Relaxed structures from a DFT study of an N vacancy near the interface of SiO2 on Si3N4

They can include metastable forms and reference structures, such as a clean host or a free molecule. Learned potentials proposed many of the starting structures, and made any amorphous part.

A periodic cell (H11N80O75Si97, charge -1), relaxed in HSE06:
263
Lattice="11.3 0 0 0 11.3 0 0.0291 0.0511 25.4063" pbc="T T T"
O 6.315 10.135 0.135
Si 6.886 8.618 0.231
N 1.805 6.459 0.344
Si 3.235 9.714 0.304
O 10.515 10.58 0.315
O 9.017 5.898 0.352
N 10.735 7.858 0.422
Si 9.641 2.242 0.688
O 5.024 5.903 0.778
N 4.209 8.352 0.802
O 11.095 2.934 0.926
N 1.694 9.256 0.869
Si 1.168 2.016 1.05
Si 6.152 4.776 1.075
N 3.794 11.13 1.086
N 8.317 3.088 1.301
Si 3.496 3.823 1.325
Si 5.524 10.897 1.286
Si 10.023 6.608 1.401
N 6.285 1.023 1.624
O 2.57 2.535 1.67
N 5.106 3.499 1.72
N 9.274 0.858 1.813
N 6.645 7.954 1.811
Si 10.635 11.122 1.875
N 11.212 5.496 1.998
Si 1.532 6.123 1.965
Si 7.791 1.589 2.081
N 0.691 0.874 2.201
N 2.728 4.955 2.328
N 7.131 5.27 2.418
Si 5.049 8.4 2.362
Si 1.317 9.185 2.567
Si 5.532 2.143 2.725
Si 8.051 3.885 2.815
N 10.996 9.763 2.839
N 5.216 10.038 2.796
Si 7.409 6.912 2.937
N 9.163 7.107 2.877
H 10.284 9.048 2.934
Si 3.767 11.007 2.886
N 1.477 7.534 3.065
N 7.088 2.536 3.414
H 3.637 6.85 3.42
Si 10.987 4.611 3.46
N 2.39 10.174 3.507
N 4.319 1.255 3.628
N 4.411 7.452 3.647
N 0.884 3.416 3.723
Si 0.717 1.686 3.816
N 9.504 3.831 3.751
Si 2.387 4.23 3.84
H 9.758 1.927 4.102
N 10.466 1.283 4.421
Si 9.667 6.716 4.515
N 6.822 7.362 4.547
N 11.166 5.987 4.633
N 2.417 5.659 4.712
Si 1.349 6.911 4.716
N 1.968 1.135 4.88
N 3.428 3.517 4.986
Si 3.529 1.855 5.1
N 8.448 5.552 5.074
Si 5.236 7.177 5.127
Si 1.887 10.714 5.095
H 7.435 2.448 5.216
Si 9.034 4.027 5.477
N 0.314 10.438 5.659
Si 10.267 0.331 5.769
N 9.266 7.781 5.811
Si 7.788 6.84 5.885
N 8.073 2.709 5.973
Si 3.294 4.984 5.959
N 4.859 5.646 5.997
N 1.853 7.699 6.188
N 3.058 10.142 6.234
N 8.908 10.696 6.247
H 10.79 5.062 6.445
H 5.531 10.65 6.446
N 5.056 8.265 6.485
N 4.176 1.53 6.67
N 10.127 4.345 6.71
Si 3.357 8.515 6.776
Si 9.293 9.096 6.856
Si 4.259 11.132 6.975
N 10.7 0.878 7.306
N 7 6.53 7.342
N 2.256 5.177 7.353
Si 5.778 5.261 7.42
Si 0.338 10.671 7.367
Si 7.459 2.483 7.564
N 6.056 3.535 7.638
Si 1.825 6.81 7.736
N 7.689 9.148 7.667
Si 7.954 10.883 7.727
Si 6.33 8.116 7.771
N 6.775 0.863 7.915
N 10.749 9.307 7.922
N 1.609 0.263 8.11
Si 4.668 2.543 8.084
N 0.566 3.185 8.311
Si 10.23 3.811 8.302
N 3.171 7.697 8.3
Si 0.492 1.521 8.419
N 8.907 2.713 8.536
Si 1.956 4.092 8.641
N 4.171 10.864 8.692
N 4.877 5.53 8.826
N 3.256 3.095 8.856
N 0.574 6.992 8.923
Si 5.628 0.356 9.246
N 8.83 11.123 9.182
N 5.659 8.102 9.338
Si 0.229 8.646 9.289
Si 4.308 7.023 9.443
Si 2.556 11.031 9.412
Si 9.353 1.423 9.596
N 10.239 4.881 9.633
H 5.238 4.965 9.585
N 5.074 1.858 9.701
N 1.663 9.617 9.836
N 11.039 1.255 9.969
H 9.37 4.982 10.135
N 1.753 4.899 10.151
Si 0.28 5.787 10.206
N 6.383 10.582 10.289
Si 3.551 2.34 10.414
N 2.371 1.047 10.651
Si 7.967 11.112 10.664
Si 5.728 9.018 10.788
N 10.895 8.752 10.877
N 8.361 1.514 10.967
N 3.917 6.598 11.055
H 8.828 7.075 11.068
Si 3.001 5.138 11.343
Si 0.601 0.881 11.381
Si 1.176 9.271 11.446
N 3.692 3.536 11.68
N 11.229 6.335 11.822
Si 10.009 7.589 11.781
O 6.884 8.695 11.949
N 8.545 10.701 12.241
N 2.116 8.117 12.292
Si 3.994 8.062 12.291
N 0.964 10.728 12.284
Si 8.971 1.104 12.489
N 10.674 1.558 12.597
O 2.272 5.464 12.765
Si 1.267 6.72 12.865
O 5.601 4.774 12.96
Si 7.245 9.899 13.007
N 5.882 10.972 13.11
Si 4.518 3.568 13.237
N 9.643 8.224 13.326
H 10.138 9.095 13.479
O 5.363 2.25 13.584
Si 4.385 10.146 13.6
O 7.932 1.574 13.658
N 4.848 7.222 13.739
O 3.178 11.275 13.751
Si 6.071 6.018 13.895
O 7.575 6.71 13.887
Si 1.637 10.786 13.854
Si 6.391 1.087 13.957
Si 11.305 1.858 14.135
O 1.15 2.993 14.137
O 0.875 6.929 14.441
Si 8.438 7.967 14.51
O 3.551 3.744 14.582
O 0.714 0.507 14.678
O 1.518 9.431 14.688
N 7.492 9.407 14.652
O 10.183 2.225 15.22
N 4.776 9.629 15.23
O 6.217 5.213 15.314
Si 4.57 7.946 15.289
Si 2.204 3.253 15.353
Si 1.575 8.01 15.426
O 6.378 0.541 15.502
Si 6.304 10.206 15.722
O 3.079 7.552 15.767
O 9.13 7.809 15.969
O 2.408 1.847 16.189
O 1.459 4.301 16.404
O 5.644 7.409 16.417
Si 6.358 5.982 16.716
Si 10.211 2.008 16.813
O 10.523 5.826 16.818
O 0.881 8.217 16.871
O 8.751 1.491 17.212
Si 9.314 6.816 17.221
Si 1.698 0.908 17.345
O 0.093 1.033 17.297
O 7.855 6.106 17.334
O 6.376 10.009 17.346
Si 0.18 4.654 17.371
O 10.487 3.403 17.546
O 1.956 10.588 17.474
O 5.521 5.103 17.743
Si 1.239 9.248 18.074
O 4.757 2.77 18.38
Si 8.012 1.791 18.604
O 7.348 3.267 18.624
O 2.32 1.579 18.687
Si 5.86 3.901 18.738
O 9.673 7.514 18.66
O 11.111 9.688 18.712
Si 5.904 10.787 18.681
O 4.424 0.139 18.754
O 6.843 0.76 18.872
O 0.612 5.058 18.866
Si 3.876 1.626 19.108
O 2.117 8.415 19.189
Si 10.002 8.845 19.536
O 9.111 1.497 19.745
O 8.593 9.583 19.801
O 6.063 9.855 20.006
O 5.774 4.62 20.178
O 3.858 6.559 20.19
Si 0.756 4.953 20.465
Si 2.524 7.464 20.453
O 3.939 2.094 20.656
O 1.855 3.794 20.711
O 1.333 6.425 20.882
Si 7.415 9.84 20.896
O 10.644 8.748 21.04
Si 4.858 5.608 21.063
Si 9.017 0.983 21.271
O 10.678 4.536 21.273
Si 3.154 3.23 21.487
O 10.295 0.065 21.629
O 7.729 11.31 21.552
O 2.896 8.426 21.715
O 4.007 4.535 21.937
O 5.8 6.536 21.968
O 7.315 8.693 22.033
O 8.99 2.4 22.059
Si 10.877 9.947 22.133
O 1.154 10.246 22.368
Si 10.074 3.549 22.452
O 2.69 2.457 22.804
Si 6.827 7.384 22.871
O 11.317 2.679 22.984
Si 2.215 9.181 22.959
O 8.096 6.452 23.266
O 10.164 9.445 23.49
Si 1.436 2.934 23.669
O 9.369 4.328 23.689
O 1.474 4.611 23.742
O 1.298 8.128 23.789
O 3.693 6.532 24.009
O 3.243 9.806 24.057
Si 8.351 5.344 24.43
N 6.13 7.771 24.386
Si 2.556 5.494 24.582
H 9.536 1.823 24.719
O 1.525 1.882 24.898
O 6.945 4.735 25.012
Si 4.726 7.15 25.131
Si 9.978 9.26 25.078
O 3.369 4.226 25.183
O 8.456 8.884 25.332
Si 1.091 7.979 25.38

A periodic cell (H11N80O75Si97, charge -2, net moment 1 μB), relaxed in HSE06:
263
Lattice="11.3 0 0 0 11.3 0 0.0291 0.0511 25.4063" pbc="T T T"
O 6.329 10.135 0.127
Si 6.896 8.615 0.231
N 1.82 6.464 0.339
Si 3.248 9.717 0.297
O 10.519 10.581 0.315
O 9.021 5.912 0.355
N 10.748 7.858 0.421
Si 9.658 2.247 0.692
O 5.031 5.906 0.781
N 4.222 8.356 0.8
O 11.112 2.94 0.92
N 1.705 9.261 0.86
Si 1.18 2.016 1.052
Si 6.161 4.782 1.083
N 3.811 11.134 1.071
N 8.334 3.096 1.299
Si 3.508 3.824 1.319
Si 5.54 10.902 1.276
Si 10.037 6.611 1.405
N 6.303 1.03 1.61
O 2.587 2.533 1.658
N 5.119 3.502 1.714
N 9.288 0.864 1.815
N 6.659 7.955 1.809
Si 10.647 11.125 1.878
N 11.227 5.499 1.99
Si 1.547 6.128 1.963
Si 7.805 1.596 2.078
N 0.701 0.878 2.199
N 2.738 4.955 2.317
N 7.144 5.273 2.419
Si 5.065 8.405 2.364
Si 1.334 9.19 2.563
Si 5.547 2.146 2.717
Si 8.068 3.889 2.818
N 11.01 9.764 2.833
N 5.233 10.046 2.784
Si 7.426 6.915 2.942
N 9.18 7.108 2.877
H 10.298 9.052 2.945
Si 3.782 11.015 2.875
N 1.497 7.539 3.058
N 7.101 2.54 3.407
H 3.646 6.875 3.441
Si 11.007 4.614 3.456
N 2.406 10.184 3.489
N 4.335 1.26 3.609
N 0.904 3.419 3.713
N 9.524 3.834 3.742
N 4.436 7.462 3.653
Si 0.734 1.689 3.823
Si 2.406 4.236 3.836
H 9.775 1.923 4.125
N 10.49 1.282 4.433
Si 9.689 6.713 4.518
N 6.848 7.365 4.546
N 11.192 5.989 4.622
N 2.445 5.667 4.7
Si 1.374 6.917 4.718
N 1.996 1.14 4.865
N 3.453 3.524 4.97
Si 3.553 1.863 5.091
N 8.472 5.549 5.075
Si 5.263 7.186 5.137
Si 1.915 10.719 5.092
H 7.466 2.438 5.226
Si 9.064 4.024 5.479
N 0.347 10.441 5.655
Si 10.304 0.336 5.795
N 9.294 7.779 5.806
Si 7.816 6.843 5.888
N 8.119 2.696 5.968
Si 3.319 4.991 5.954
N 4.886 5.652 5.992
N 1.88 7.704 6.181
N 3.104 10.14 6.196
H 5.591 10.684 6.285
N 8.95 10.687 6.252
H 10.832 5.044 6.451
N 5.09 8.275 6.488
N 4.224 1.532 6.636
N 10.167 4.325 6.701
Si 3.387 8.523 6.778
Si 9.335 9.09 6.863
Si 4.34 11.124 6.902
N 10.741 0.865 7.332
N 2.275 5.174 7.336
N 7.026 6.532 7.339
Si 5.812 5.257 7.416
Si 0.378 10.664 7.372
Si 7.508 2.468 7.567
N 6.105 3.536 7.606
Si 1.848 6.805 7.731
N 7.729 9.141 7.672
Si 8.012 10.878 7.743
Si 6.362 8.119 7.784
N 6.825 0.843 7.879
N 10.789 9.293 7.909
N 1.651 0.241 8.104
Si 4.713 2.547 8.056
N 0.615 3.158 8.287
Si 10.276 3.773 8.294
N 3.2 7.686 8.287
Si 0.533 1.492 8.478
N 8.949 2.687 8.541
Si 1.991 4.076 8.627
N 4.255 10.813 8.597
N 3.313 3.11 8.834
N 4.91 5.527 8.819
N 0.591 6.987 8.904
Si 5.666 0.341 9.198
N 8.868 11.112 9.207
N 5.682 8.09 9.344
Si 0.272 8.646 9.287
Si 4.33 7.014 9.441
Si 2.64 10.998 9.381
Si 9.399 1.415 9.649
N 5.151 1.86 9.639
H 5.241 4.939 9.573
N 10.263 4.869 9.603
N 1.708 9.593 9.822
N 11.08 1.284 10.024
N 1.77 4.904 10.122
H 9.41 4.906 10.141
Si 0.292 5.782 10.182
N 6.389 10.576 10.272
Si 3.62 2.294 10.377
N 2.576 0.951 10.569
Si 7.963 11.111 10.67
Si 5.704 9.033 10.78
N 10.904 8.771 10.858
N 8.325 1.508 10.963
N 3.919 6.595 11.048
H 8.835 7.098 11.012
Si 3.003 5.124 11.322
Si 1.171 9.338 11.439
Si 0.673 1.099 11.522
N 3.699 3.525 11.647
Si 10.009 7.606 11.744
N 11.221 6.339 11.789
O 6.83 8.687 11.961
N 2.094 8.135 12.282
Si 3.953 8.067 12.283
N 8.47 10.71 12.268
N 0.947 10.781 12.279
Si 8.862 1.123 12.528
N 10.487 1.575 12.687
O 2.263 5.471 12.736
Si 1.254 6.729 12.834
O 5.563 4.743 12.99
Si 7.178 9.9 13.011
N 5.808 10.957 13.122
Si 4.446 3.558 13.238
N 9.61 8.227 13.293
H 10.07 9.121 13.428
O 5.229 2.219 13.634
Si 4.322 10.133 13.616
O 7.788 1.603 13.661
N 4.813 7.207 13.742
O 3.138 11.266 13.814
Si 6.037 6.005 13.895
O 7.544 6.695 13.867
Si 1.576 10.828 13.852
Si 6.283 1.075 13.978
Si 11.21 1.891 14.149
O 1.018 3.072 14.211
O 0.839 6.932 14.41
Si 8.406 7.959 14.477
O 3.466 3.77 14.574
O 0.674 0.558 14.693
N 7.447 9.388 14.653
O 1.426 9.458 14.685
N 4.733 9.607 15.247
O 10.119 2.238 15.288
O 6.202 5.218 15.326
Si 4.52 7.93 15.285
Si 2.129 3.282 15.365
Si 1.517 8.029 15.393
O 6.309 0.518 15.523
O 3.017 7.561 15.745
Si 6.26 10.182 15.725
O 9.099 7.784 15.94
O 2.364 1.875 16.203
O 5.568 7.395 16.442
O 1.437 4.326 16.464
Si 6.313 5.987 16.726
O 10.46 5.801 16.838
Si 10.187 2.001 16.861
O 0.839 8.213 16.859
Si 9.27 6.82 17.213
Si 1.67 0.906 17.336
O 0.066 1.015 17.337
O 8.731 1.465 17.263
Si 0.141 4.654 17.405
O 7.802 6.134 17.363
O 6.356 9.993 17.359
O 1.94 10.583 17.461
O 10.478 3.383 17.623
O 5.489 5.087 17.748
Si 1.219 9.243 18.052
O 4.741 2.749 18.38
Si 7.984 1.78 18.637
O 7.323 3.257 18.643
O 9.64 7.536 18.646
O 2.302 1.556 18.692
Si 5.834 3.888 18.739
O 11.102 9.694 18.713
Si 5.886 10.77 18.69
O 4.404 0.118 18.772
O 6.817 0.747 18.91
O 0.563 5.102 18.895
Si 3.855 1.609 19.107
O 2.094 8.404 19.177
Si 9.987 8.855 19.527
O 9.079 1.506 19.787
O 8.585 9.606 19.808
O 6.051 9.841 20.021
O 5.748 4.609 20.181
O 3.848 6.563 20.188
Si 2.511 7.468 20.445
Si 0.737 4.966 20.482
O 3.919 2.095 20.652
O 1.833 3.799 20.71
O 1.331 6.43 20.91
Si 7.405 9.838 20.904
O 10.63 8.75 21.035
Si 4.843 5.609 21.06
Si 8.998 0.979 21.305
O 10.664 4.54 21.3
Si 3.136 3.234 21.479
O 10.282 0.064 21.649
O 7.713 11.3 21.585
O 2.895 8.438 21.702
O 3.984 4.541 21.935
O 5.795 6.529 21.967
O 7.319 8.68 22.033
O 8.98 2.393 22.102
Si 10.872 9.942 22.131
O 1.149 10.245 22.364
Si 10.071 3.545 22.474
O 2.685 2.458 22.799
Si 6.827 7.373 22.869
O 11.319 2.676 22.992
Si 2.217 9.184 22.952
O 8.095 6.439 23.261
O 10.172 9.435 23.492
Si 1.439 2.933 23.675
O 9.378 4.326 23.714
O 1.477 4.609 23.749
O 1.307 8.127 23.784
O 3.703 6.533 24.007
O 3.25 9.807 24.048
Si 8.355 5.346 24.44
N 6.138 7.767 24.386
Si 2.566 5.494 24.581
H 9.551 1.821 24.725
O 1.534 1.876 24.898
O 6.95 4.738 25.017
Si 4.734 7.151 25.133
Si 9.988 9.258 25.082
O 3.384 4.226 25.175
O 8.466 8.878 25.329
Si 1.103 7.982 25.376
